Relaxed structures: P-3m1 CaZn2As2(0001) on F-43m InP(111)A

4 cells of CaZn2As2(0001) on 4 of InP(111)A, with [2-1-10] along [10-1]; the film is strained by +0.7% and +0.7% in the plane and −0.3% along its normal. The learned potential PET-MAD placed the film on the substrate, for up to three pairs of terminations. DFT then relaxed up to 6 Å on each side of the interface, with the rest of the substrate held and the rest of the film rigid, and the same atoms of each slab alone.

The interface (32 As, 16 Ca, 28 In, 28 P and 32 Zn atoms), relaxed in r2SCAN+rVV10:
136
Lattice="8.3241 0 0 4.162 7.2089 0 0 0 64" pbc="T T F"
In 2.091 1.187 7.081
P 10.403 6.005 8.16
P 4.055 2.339 8.376
P 8.444 2.329 8.368
P 6.247 6.134 8.38
In 6.249 3.601 8.893
In 10.407 3.769 9.303
In 8.472 7.127 9.307
In 12.339 7.119 9.304
P 6.243 3.603 11.587
P 2.084 3.61 11.832
P 4.159 7.205 11.831
P 8.328 7.207 11.833
In 2.081 1.202 12.601
In 6.243 1.202 12.601
In 4.162 4.806 12.601
In 8.324 4.806 12.601
P 2.081 1.202 15.15
P 6.243 1.202 15.15
P 4.162 4.806 15.15
P 8.324 4.806 15.15
In 4.162 2.403 15.999
In 8.324 2.403 15.999
In 6.243 6.007 15.999
In 10.405 6.007 15.999
P 4.162 2.403 18.548
P 8.324 2.403 18.548
P 6.243 6.007 18.548
P 10.405 6.007 18.548
In 0 0 19.398
In 4.162 0 19.398
In 2.081 3.604 19.398
In 6.243 3.604 19.398
P 0 0 21.946
P 4.162 0 21.946
P 2.081 3.604 21.946
P 6.243 3.604 21.946
In 2.081 1.202 22.796
In 6.243 1.202 22.796
In 4.162 4.806 22.796
In 8.324 4.806 22.796
P 2.073 1.204 25.334
P 6.247 1.204 25.335
P 4.16 4.807 25.334
P 8.323 4.816 25.378
In 4.159 2.4 26.139
In 8.32 2.392 26.215
In 6.217 6.022 26.211
In 10.425 6.022 26.215
P 4.157 2.355 28.704
P 8.321 2.068 28.761
P 6.01 6.084 28.763
P 10.678 6.116 28.767
In 10.269 3.645 29.15
In 6.373 3.624 29.153
In 8.335 7.01 29.151
Zn 8.323 2.268 31.291
Zn 6.101 6.096 31.273
Zn 10.539 6.093 31.279
Zn 4.157 2.407 31.426
As 6.256 3.627 31.966
As 10.378 3.625 31.971
As 8.314 7.188 31.969
As 8.317 0.013 32.185
Ca 2.071 1.206 33.848
Ca 6.244 1.207 33.845
Ca 4.158 4.824 33.845
Ca 8.32 4.816 33.814
As 4.161 2.414 35.623
As 8.323 2.42 35.633
As 6.247 6.014 35.633
As 10.399 6.015 35.633
Zn 4.158 0.009 36.39
Zn 8.32 0.009 36.39
Zn 6.239 3.613 36.39
Zn 10.401 3.613 36.39
Zn 4.158 2.411 38.208
Zn 8.32 2.411 38.208
Zn 6.239 6.016 38.208
Zn 10.401 6.016 38.208
As 4.158 0.009 38.973
As 8.32 0.009 38.973
As 6.239 3.613 38.973
As 10.401 3.613 38.973
Ca 2.077 1.21 40.771
Ca 6.239 1.21 40.771
Ca 4.158 4.814 40.771
Ca 8.32 4.814 40.771
As 4.158 2.411 42.569
As 8.32 2.411 42.569
As 6.239 6.016 42.569
As 10.401 6.016 42.569
Zn 4.158 0.009 43.334
Zn 8.32 0.009 43.334
Zn 6.239 3.613 43.334
Zn 10.401 3.613 43.334
Zn 4.158 2.411 45.152
Zn 8.32 2.411 45.152
Zn 6.239 6.016 45.152
Zn 10.401 6.016 45.152
As 4.158 0.009 45.917
As 8.32 0.009 45.917
As 6.239 3.613 45.917
As 10.401 3.613 45.917
Ca 2.077 1.21 47.715
Ca 6.239 1.21 47.715
Ca 4.158 4.814 47.715
Ca 8.32 4.814 47.715
As 4.158 2.411 49.512
As 8.32 2.411 49.512
As 6.239 6.016 49.512
As 10.401 6.016 49.512
Zn 4.158 0.009 50.278
Zn 8.32 0.009 50.278
Zn 6.239 3.613 50.278
Zn 10.401 3.613 50.278
Zn 4.158 2.411 52.095
Zn 8.32 2.411 52.095
Zn 6.239 6.016 52.095
Zn 10.401 6.016 52.095
As 4.157 0.008 52.853
As 8.32 0.008 52.853
As 6.239 3.613 52.853
As 10.401 3.613 52.853
Ca 2.079 1.205 54.647
Ca 6.241 1.205 54.647
Ca 4.16 4.809 54.647
Ca 8.322 4.809 54.647
As 4.155 2.411 56.58
As 8.317 2.411 56.58
As 6.236 6.015 56.58
As 10.398 6.015 56.58
Zn 4.158 0.007 56.945
Zn 8.32 0.007 56.945
Zn 6.239 3.612 56.945
Zn 10.401 3.612 56.945

The strained slab of P-3m1 CaZn2As2(0001) alone (32 As, 16 Ca and 32 Zn atoms), relaxed in r2SCAN+rVV10:
80
Lattice="8.3241 0 0 4.162 7.2089 0 0 0 40.32" pbc="T T F"
Zn 4.151 2.412 7.46
Zn 8.314 2.412 7.46
Zn 6.233 6.016 7.459
Zn 10.395 6.016 7.46
As 4.149 0.009 7.818
As 8.312 0.008 7.817
As 6.23 3.613 7.818
As 10.392 3.612 7.819
Ca 2.07 1.209 9.757
Ca 6.231 1.21 9.755
Ca 4.151 4.814 9.756
Ca 8.314 4.814 9.755
As 4.153 2.409 11.549
As 8.315 2.409 11.549
As 6.234 6.013 11.549
As 10.396 6.013 11.549
Zn 4.154 0.006 12.307
Zn 8.316 0.006 12.307
Zn 6.235 3.611 12.307
Zn 10.397 3.611 12.307
Zn 4.154 2.409 14.125
Zn 8.316 2.409 14.125
Zn 6.235 6.014 14.125
Zn 10.397 6.014 14.125
As 4.154 0.006 14.89
As 8.316 0.006 14.89
As 6.235 3.611 14.89
As 10.397 3.611 14.89
Ca 2.073 1.208 16.688
Ca 6.235 1.208 16.688
Ca 4.154 4.812 16.688
Ca 8.316 4.812 16.688
As 4.154 2.409 18.485
As 8.316 2.409 18.485
As 6.235 6.013 18.485
As 10.397 6.013 18.485
Zn 4.154 0.006 19.25
Zn 8.316 0.006 19.25
Zn 6.235 3.611 19.25
Zn 10.397 3.611 19.25
Zn 4.154 2.409 21.068
Zn 8.316 2.409 21.068
Zn 6.235 6.014 21.068
Zn 10.397 6.014 21.068
As 4.154 0.006 21.834
As 8.316 0.006 21.834
As 6.235 3.611 21.834
As 10.397 3.611 21.834
Ca 2.073 1.208 23.631
Ca 6.235 1.208 23.631
Ca 4.154 4.812 23.631
Ca 8.316 4.812 23.631
As 4.154 2.409 25.429
As 8.316 2.409 25.429
As 6.235 6.013 25.429
As 10.397 6.013 25.429
Zn 4.154 0.006 26.194
Zn 8.316 0.006 26.194
Zn 6.235 3.611 26.194
Zn 10.397 3.611 26.194
Zn 4.154 2.409 28.012
Zn 8.316 2.409 28.012
Zn 6.235 6.014 28.012
Zn 10.397 6.014 28.012
As 4.154 0.006 28.77
As 8.316 0.006 28.77
As 6.235 3.61 28.77
As 10.397 3.61 28.77
Ca 2.075 1.202 30.564
Ca 6.237 1.202 30.564
Ca 4.156 4.807 30.564
Ca 8.318 4.807 30.564
As 4.151 2.408 32.496
As 8.313 2.408 32.496
As 6.232 6.013 32.496
As 10.394 6.013 32.496
Zn 4.154 0.005 32.861
Zn 8.316 0.005 32.861
Zn 6.235 3.609 32.861
Zn 10.397 3.609 32.861

The interface (32 As, 16 Ca, 28 In, 28 P and 32 Zn atoms), relaxed in r2SCAN+rVV10:
136
Lattice="8.3241 0 0 4.162 7.2089 0 0 0 64" pbc="T T F"
P 4.209 2.432 7.087
P 8.28 2.431 7.084
P 6.242 5.951 7.083
In 0.385 0.223 8.185
In 3.786 0.215 8.177
In 2.081 3.165 8.183
In 6.245 3.604 8.159
P 6.245 3.603 10.721
P 10.407 3.626 10.694
P 8.344 7.197 10.693
P 12.468 7.197 10.694
In 6.243 1.217 11.544
In 4.178 4.798 11.544
In 8.311 4.798 11.544
In 2.082 1.201 11.56
P 2.081 1.202 14.1
P 6.243 1.202 14.1
P 4.162 4.806 14.1
P 8.324 4.806 14.1
In 4.162 2.403 14.95
In 8.324 2.403 14.95
In 6.243 6.007 14.95
In 10.405 6.007 14.95
P 4.162 2.403 17.498
P 8.324 2.403 17.498
P 6.243 6.007 17.498
P 10.405 6.007 17.498
In 0 0 18.348
In 4.162 0 18.348
In 2.081 3.604 18.348
In 6.243 3.604 18.348
P 0 0 20.897
P 4.162 0 20.897
P 2.081 3.604 20.897
P 6.243 3.604 20.897
In 2.081 1.202 21.746
In 6.243 1.202 21.746
In 4.162 4.806 21.746
In 8.324 4.806 21.746
P 2.081 1.202 24.295
P 6.243 1.202 24.295
P 4.162 4.806 24.295
P 8.324 4.806 24.295
In 8.327 2.43 25.14
In 6.237 5.998 25.089
In 10.403 5.992 25.075
In 4.161 2.393 25.268
P 6.274 6.028 27.603
P 10.533 6.018 27.567
P 8.368 2.655 27.705
P 4.179 2.23 27.928
In 0.12 0.191 28.195
In 6.173 3.686 28.617
In 2.195 3.707 28.66
In 8.423 6.891 28.746
P 7.331 0.056 30.417
Zn 8.198 5.602 30.981
Zn 5.901 1.686 31.278
Zn 3.944 5.237 31.335
As 10.157 4.043 31.536
As 6.143 4.142 31.48
Zn 1.981 1.665 31.811
As 4.03 0.545 32.302
As 8.296 0.512 32.481
Ca 8.142 3.038 33.8
Ca 4.073 2.961 33.86
Ca 6.203 6.456 33.931
Ca 10.261 6.518 33.888
As 1.942 1.736 35.643
As 6.121 1.736 35.667
As 4.036 5.324 35.667
As 8.215 5.318 35.674
Zn 4.04 0.526 36.426
Zn 8.202 0.526 36.426
Zn 6.121 4.131 36.426
Zn 10.283 4.131 36.426
Zn 1.959 1.728 38.244
Zn 6.121 1.728 38.244
Zn 4.04 5.332 38.244
Zn 8.202 5.332 38.244
As 4.04 0.526 39.009
As 8.202 0.526 39.009
As 6.121 4.131 39.009
As 10.283 4.131 39.009
Ca 4.04 2.929 40.807
Ca 8.202 2.929 40.807
Ca 6.121 6.534 40.807
Ca 10.283 6.534 40.807
As 1.959 1.728 42.604
As 6.121 1.728 42.604
As 4.04 5.332 42.604
As 8.202 5.332 42.604
Zn 4.04 0.526 43.37
Zn 8.202 0.526 43.37
Zn 6.121 4.131 43.37
Zn 10.283 4.131 43.37
Zn 1.959 1.728 45.187
Zn 6.121 1.728 45.187
Zn 4.04 5.332 45.187
Zn 8.202 5.332 45.187
As 4.04 0.526 45.953
As 8.202 0.526 45.953
As 6.121 4.131 45.953
As 10.283 4.131 45.953
Ca 4.04 2.929 47.75
Ca 8.202 2.929 47.75
Ca 6.121 6.534 47.75
Ca 10.283 6.534 47.75
As 1.959 1.728 49.548
As 6.121 1.728 49.548
As 4.04 5.332 49.548
As 8.202 5.332 49.548
Zn 4.04 0.526 50.313
Zn 8.202 0.526 50.313
Zn 6.121 4.131 50.313
Zn 10.283 4.131 50.313
Zn 1.959 1.728 52.131
Zn 6.121 1.728 52.131
Zn 4.04 5.332 52.131
Zn 8.202 5.332 52.131
As 4.04 0.527 52.889
As 8.201 0.527 52.889
As 6.12 4.131 52.889
As 10.283 4.131 52.889
Ca 4.042 2.934 54.683
Ca 8.204 2.934 54.683
Ca 6.123 6.539 54.683
Ca 10.285 6.539 54.683
As 1.956 1.729 56.615
As 6.118 1.729 56.615
As 4.037 5.333 56.615
As 8.199 5.333 56.615
Zn 4.04 0.528 56.98
Zn 8.202 0.528 56.98
Zn 6.121 4.132 56.98
Zn 10.283 4.132 56.98
